Relaxed surfaces of Hf3SnC (Cmcm)

Miller indices refer to the conventional cell with roughly a = 3.4 Å, b = 11.7 Å, c = 8.9 Å. A slab's termination, or an adsorbate's site, needn't be the most stable one. Unless it was free, the lattice is the bulk crystal's, which may come from another functional.

A (010) slab (12 C, 36 Hf and 12 Sn atoms), relaxed in PBEsol with the first 32 atoms held:
60
Lattice="3.3685 0 0 0 17.9541 0 0 0 32.6627" pbc="T T F"
Hf 1.684 0.377 11.939
Hf 1.684 4.111 11.939
Hf 1.684 9.354 11.939
Hf 1.684 13.088 11.939
Sn 1.684 6.733 13.388
Sn 1.684 15.71 13.388
Sn 0 2.244 13.487
Sn 0 11.221 13.487
Hf 0 4.866 14.936
Hf 0 8.6 14.936
Hf 0 13.843 14.936
Hf 0 17.577 14.936
Hf 1.684 2.244 15.939
Hf 1.684 11.221 15.939
C 1.684 0 16.381
C 1.684 4.489 16.381
C 1.684 8.977 16.381
C 1.684 13.466 16.381
Hf 1.684 6.733 16.824
Hf 1.684 15.71 16.824
Hf 0 0.377 17.826
Hf 0 4.111 17.826
Hf 0 9.354 17.826
Hf 0 13.088 17.826
Sn 0 6.733 19.275
Sn 0 15.71 19.275
Sn 1.684 2.244 19.375
Sn 1.684 11.221 19.375
Hf 1.684 4.866 20.824
Hf 1.684 8.6 20.824
Hf 1.684 13.843 20.824
Hf 1.684 17.577 20.824
Sn 1.684 2.411 7.504
Sn 1.684 11.055 7.504
Sn 0 15.71 7.585
Hf 1.684 13.743 9.002
Hf 1.684 17.676 9.002
Hf 1.684 4.953 9.095
Hf 1.684 8.512 9.095
Hf 0 2.281 10.043
Hf 0 11.185 10.043
C 0 0.036 10.481
C 0 4.516 10.484
C 0 8.95 10.484
C 0 13.43 10.481
Hf 0 15.71 10.875
Hf 0 6.733 11
Hf 0 2.249 21.795
Hf 0 11.217 21.795
C 0 4.484 22.293
C 0 8.982 22.293
C 0 13.474 22.306
C 0 17.946 22.306
Hf 0 6.733 22.721
Hf 0 15.71 22.741
Hf 1.684 0.529 23.626
Hf 1.684 12.937 23.626
Hf 1.684 4.074 23.687
Hf 1.684 9.392 23.687
Sn 1.684 6.733 25.245

A (010) slab (6 C, 18 Hf and 6 Sn atoms), relaxed in PBEsol with the first 14 atoms held:
30
Lattice="3.3685 0 0 0 8.9771 0 0 0 31.2137" pbc="T T F"
Sn 0 6.733 11.839
Sn 1.684 2.244 11.939
Hf 1.684 4.866 13.388
Hf 1.684 8.6 13.388
Hf 0 2.244 14.39
C 0 0 14.833
C 0 4.489 14.833
Hf 0 6.733 15.275
Hf 1.684 0.377 16.278
Hf 1.684 4.111 16.278
Sn 1.684 6.733 17.727
Sn 0 2.244 17.826
Hf 0 4.866 19.275
Hf 0 8.6 19.275
Hf 0 5.025 7.575
Hf 0 8.441 7.575
Hf 1.684 2.244 8.45
C 1.684 0.007 8.894
C 1.684 4.481 8.894
Hf 1.684 6.733 9.425
Hf 0 0.391 10.375
Hf 0 4.097 10.375
Hf 1.684 2.244 20.312
C 1.684 4.504 20.719
C 1.684 8.961 20.719
Hf 1.684 6.733 21.171
Hf 0 0.321 22.196
Hf 0 4.167 22.196
Sn 1.684 2.244 23.651
Sn 0 6.733 23.743

A (011) slab (6 C, 18 Hf and 6 Sn atoms), relaxed in PBEsol:
30
Lattice="3.3685 0 0 0 14.8068 0 0 0 25.172" pbc="T T F"
Hf 0 13.66 7.585
Hf 1.684 11.213 7.851
Hf 0 3.335 8.73
Sn 1.684 0.931 8.824
Sn 1.684 8.485 8.92
C 0 12.061 9.043
C 1.684 4.726 9.072
Hf 0 6.125 9.646
Hf 1.684 13.059 10.159
Hf 0 10.402 10.571
Hf 1.684 3.756 11.213
Hf 0 1.082 11.331
Hf 1.684 8.003 11.95
C 1.684 1.961 12.586
Sn 0 5.679 12.613
C 0 9.364 12.586
Sn 0 13.049 12.559
Hf 1.684 10.725 13.222
Hf 0 2.839 13.841
Hf 1.684 0.166 13.959
Hf 0 8.327 14.601
Hf 1.684 5.67 15.013
Hf 0 12.603 15.526
C 0 6.668 16.129
C 1.684 14.003 16.1
Sn 1.684 2.991 16.348
Sn 1.684 10.244 16.252
Hf 0 0.587 16.442
Hf 1.684 7.516 17.321
Hf 0 5.069 17.587

A (130) slab (10 C, 30 Hf and 10 Sn atoms), relaxed in PBEsol:
50
Lattice="7.7585 0 0 0 8.9771 0 0 0 26.4382" pbc="T T F"
Sn 2.347 6.733 7.29
Hf 0 4.938 7.949
Hf 0 8.528 7.949
Hf 5.184 6.733 7.951
Sn 1.173 2.244 8.183
C 5.648 4.491 8.158
C 5.648 8.975 8.158
Hf 3.453 0.392 8.443
Hf 3.453 4.097 8.443
Hf 6.019 2.244 8.649
Sn 0.092 6.733 10.174
Hf 3.043 6.733 10.29
Hf 5.589 4.866 10.407
Hf 5.589 8.599 10.407
C 3.374 0.006 10.637
C 3.374 4.482 10.637
Hf 1.18 0.444 10.894
Hf 3.77 2.244 10.888
Hf 1.18 4.044 10.894
Sn 6.702 2.244 11.398
Sn 5.642 6.733 12.673
Hf 3.351 4.851 12.83
Hf 3.351 8.615 12.83
Hf 0.856 6.733 12.983
C 1.177 0 13.219
C 1.177 4.489 13.219
Hf 1.498 2.244 13.455
Hf 6.761 0.362 13.608
Hf 6.761 4.126 13.608
Sn 4.47 2.244 13.765
Sn 3.411 6.733 15.04
Hf 1.175 4.933 15.545
Hf 6.343 6.733 15.55
Hf 1.175 8.533 15.545
C 6.738 4.495 15.801
C 6.738 8.971 15.801
Hf 4.524 0.378 16.031
Hf 4.524 4.111 16.031
Hf 7.07 2.244 16.148
Sn 2.262 2.244 16.264
Hf 4.094 6.733 17.789
Hf 6.659 4.88 17.995
Hf 6.659 8.585 17.995
C 4.464 0.002 18.28
C 4.464 4.486 18.28
Sn 1.181 6.733 18.256
Hf 2.354 0.449 18.489
Hf 4.929 2.244 18.487
Hf 2.354 4.039 18.489
Sn 0.008 2.244 19.149

A (021) slab (6 C, 18 Hf and 6 Sn atoms), relaxed in PBEsol with the first 14 atoms held:
30
Lattice="3.3685 0 0 1.6843 10.7355 0 0 0 29.7247" pbc="T T F"
Hf 1.684 2.227 12.423
Hf 1.684 7.566 12.378
Sn 3.369 9.976 12.649
Hf 3.369 4.824 12.978
C 3.369 2.704 13.838
Hf 3.369 0.585 14.699
Sn 1.684 6.168 15.028
Hf 1.684 3.181 15.254
Hf 3.369 8.579 15.299
C 1.684 9.687 16.3
Hf 1.684 0.059 17.301
Hf 3.369 5.456 17.346
Sn 3.369 2.469 17.572
Hf 1.684 8.053 17.901
Sn 1.684 6.771 7.595
Hf 1.684 9.737 7.604
Hf 1.684 1.462 8.143
C 3.369 10.22 8.995
Hf 3.369 8.133 9.818
Sn 3.369 2.99 10.056
Hf 1.684 5.405 10.325
Hf 3.369 0.026 10.38
C 3.369 6.455 11.37
C 1.684 5.966 18.779
Hf 1.684 3.819 19.511
Sn 3.369 9.342 20.065
Hf 3.369 6.321 20.175
Hf 3.369 1.1 20.255
C 1.684 2.252 21.279
Hf 3.369 3.516 21.909
